Relaxed structures: Fm-3m Ir(100) on I4/mmm Ba2PbO4(001)

5 cells of Ir(100) on 2 of Ba2PbO4(001), with [031] along [1-10]; the film is strained by +0.6% and +0.6% in the plane and −0.4% along its normal. The learned potential PET-MAD placed the film on the substrate, for up to three pairs of terminations. DFT then relaxed up to 6 Å on each side of the interface, with the rest of the substrate held and the rest of the film rigid, and the same atoms of each slab alone.

The strained slab of Fm-3m Ir(100) alone (Ir35), relaxed in r2SCAN+rVV10:
35
Lattice="4.3103 4.3103 0 -4.3103 4.3103 0 0 0 25.6" pbc="T T F"
Ir -0.706 1.263 7.146
Ir 2.743 2.987 7.146
Ir 0.155 3.849 7.146
Ir -2.431 4.711 7.147
Ir 1.017 6.436 7.146
Ir 1.015 2.127 8.957
Ir -1.571 2.988 8.957
Ir 1.877 4.713 8.955
Ir -0.709 5.574 8.957
Ir 0.153 8.161 8.957
Ir -0.71 1.266 10.88
Ir 2.738 2.99 10.879
Ir 0.151 3.852 10.88
Ir -2.435 4.714 10.88
Ir 1.014 6.439 10.88
Ir 1.014 2.13 12.799
Ir -1.572 2.992 12.799
Ir 1.876 4.716 12.799
Ir -0.71 5.579 12.799
Ir 0.152 8.165 12.799
Ir -0.71 1.266 14.722
Ir 2.738 2.991 14.722
Ir 0.152 3.853 14.722
Ir -2.434 4.715 14.722
Ir 1.014 6.439 14.722
Ir 1.015 2.127 16.643
Ir -1.571 2.989 16.643
Ir 1.877 4.713 16.643
Ir -0.709 5.575 16.643
Ir 0.153 8.161 16.643
Ir -0.706 1.263 18.454
Ir 2.742 2.987 18.454
Ir 0.156 3.849 18.454
Ir -2.43 4.711 18.454
Ir 1.018 6.436 18.454
